Relaxed structures: CsVSSe2

Films of CsVSSe2 with (010) faces were cut to different thicknesses. Each has the bulk's composition, and bare surfaces. Indices refer to the conventional cell of the ordered crystal (P-1). The in-plane lattice was held at the bulk's, and all atoms relaxed.

CsVSSe2 (P-1), spin-polarized, relaxed in HSE06:
{"group": "P-1", "cell": {"a": 6.093, "b": 7.495, "c": 8.175, "alpha": 116.86, "beta": 94.49, "gamma": 107.52}, "sites": [["Cs", "2i", 0.2833, 0.3206, 0.1426], ["S", "2i", 0.1721, 0.2455, 0.6749], ["Se", "2i", 0.1803, 0.66, 0.5889], ["Se", "2i", 0.3886, 0.905, 0.2503], ["V", "2i", 0.2162, 0.9392, 0.5009]]}

The (010) surface of CsVSSe2 (P-1), 6.6 Å film, spin-polarized, relaxed in r2SCAN:
10
Lattice="6.0765 -0.0349 0 -2.9372 7.4393 0 0 0 18.5689" pbc="T T F"
Se -1.095 3.985 6.533
Cs 1.913 1.986 6.95
V -1.078 4.724 8.627
Se 0.634 6.543 8.595
S -2.373 6.594 8.841
S 3.472 3.43 9.728
V 2.177 5.3 9.942
Se 0.465 3.481 9.974
Cs 2.123 0.599 11.619
Se 2.194 6.039 12.036

The (010) surface of CsVSSe2 (P-1), 6.6 Å film, spin-polarized, relaxed in PBEsol:
10
Lattice="5.8752 0 0 -2.7982 7.2642 0 0 0 18.5689" pbc="T T F"
Se -0.996 3.991 6.576
Cs 1.916 2.027 6.925
Se 0.637 6.549 8.641
V -0.977 4.656 8.694
S -2.263 6.516 8.846
S 3.382 3.3 9.723
Se 0.482 3.268 9.928
V 2.096 5.161 9.874
Cs 2.001 0.526 11.644
Se 2.115 5.825 11.993

The (010) surface of CsVSSe2 (P-1), 13.1 Å film, spin-polarized, relaxed in HSE06:
20
Lattice="6.0944 -0.0033 0 -2.9056 7.7075 0 0 0 25.1351" pbc="T T F"
Se -0.318 5.375 6.528
Cs 0.771 1.769 7.244
Se 1.109 6.67 7.908
S 3.373 3.68 8.689
V -1.09 5.295 8.792
S -2.216 6.976 9.619
V 2.215 5.276 9.679
Se 0.233 3.844 10.164
Cs 3.078 1.149 11.404
Se 1.9 5.704 12.095
Se -2.776 7.418 13.04
Cs -1.048 4.265 13.731
Se 1.797 1.571 14.971
V 5.909 0.135 15.456
S 1.34 6.146 15.516
V 3.12 0.12 16.343
S 4.752 1.731 16.446
Se -1.985 6.452 17.227
Cs 1.259 3.646 17.891
Se 2.348 0.039 18.607

The (010) surface of CsVSSe2 (P-1), 19.7 Å film, spin-polarized, relaxed in r2SCAN:
30
Lattice="6.0765 -0.0349 0 -2.9372 7.4393 0 0 0 31.7012" pbc="T T F"
Se -0.379 5.315 6.448
Cs 0.791 1.618 7.042
Se 1.128 6.51 7.866
S 3.328 3.489 8.549
V -1.094 5.101 8.729
V 2.171 5.051 9.599
S -2.222 6.769 9.608
Se 0.203 3.595 10.065
Cs 3.184 1.122 11.302
Se 1.918 5.366 12.039
Se -2.741 7.148 13.009
Cs -1.09 3.998 13.706
Se 1.772 1.664 14.815
S 1.152 6.092 15.308
V 5.928 0.004 15.431
V 3.041 0.346 16.27
S 4.88 1.697 16.393
Se -1.816 6.161 16.886
Cs 1.045 3.827 17.996
Se 2.696 0.676 18.692
Se 4.114 2.424 19.662
Cs 2.848 6.668 20.399
Se -0.247 4.23 21.636
S 2.178 1.055 22.093
V 3.861 2.739 22.103
V 1.05 2.724 22.972
S 2.704 4.3 23.153
Se 4.904 1.279 23.836
Cs -0.836 6.206 24.659
Se 0.334 2.51 25.253

The (010) surface of CsVSSe2 (P-1), 19.7 Å film, spin-polarized, relaxed in PBEsol:
30
Lattice="5.8752 0 0 -2.7982 7.2642 0 0 0 31.7012" pbc="T T F"
Se -0.497 5.209 6.667
Cs 0.699 1.456 7.283
Se 1.028 6.491 8.204
S 3.194 3.368 8.691
V -1.055 4.855 8.913
V 2.144 5.048 9.659
S -2.034 6.541 9.868
Se 0.277 3.451 10.25
Cs 3.069 1.199 11.405
Se 1.802 5.299 12.053
Se -2.642 7.064 13.064
Cs -1.116 3.921 13.762
Se 1.678 1.696 14.856
S 1.172 5.906 15.284
V 5.695 0.033 15.458
V 2.979 0.36 16.243
S 4.705 1.751 16.417
Se -1.678 5.961 16.845
Cs 1.117 3.736 17.939
Se 2.643 0.593 18.637
Se 4.075 2.358 19.648
Cs 2.807 6.458 20.296
Se -0.276 4.206 21.451
S 2.035 1.116 21.833
V 3.732 2.61 22.043
V 1.056 2.802 22.788
S 2.682 4.289 23.01
Se 4.849 1.167 23.497
Cs -0.698 6.202 24.419
Se 0.498 2.448 25.035
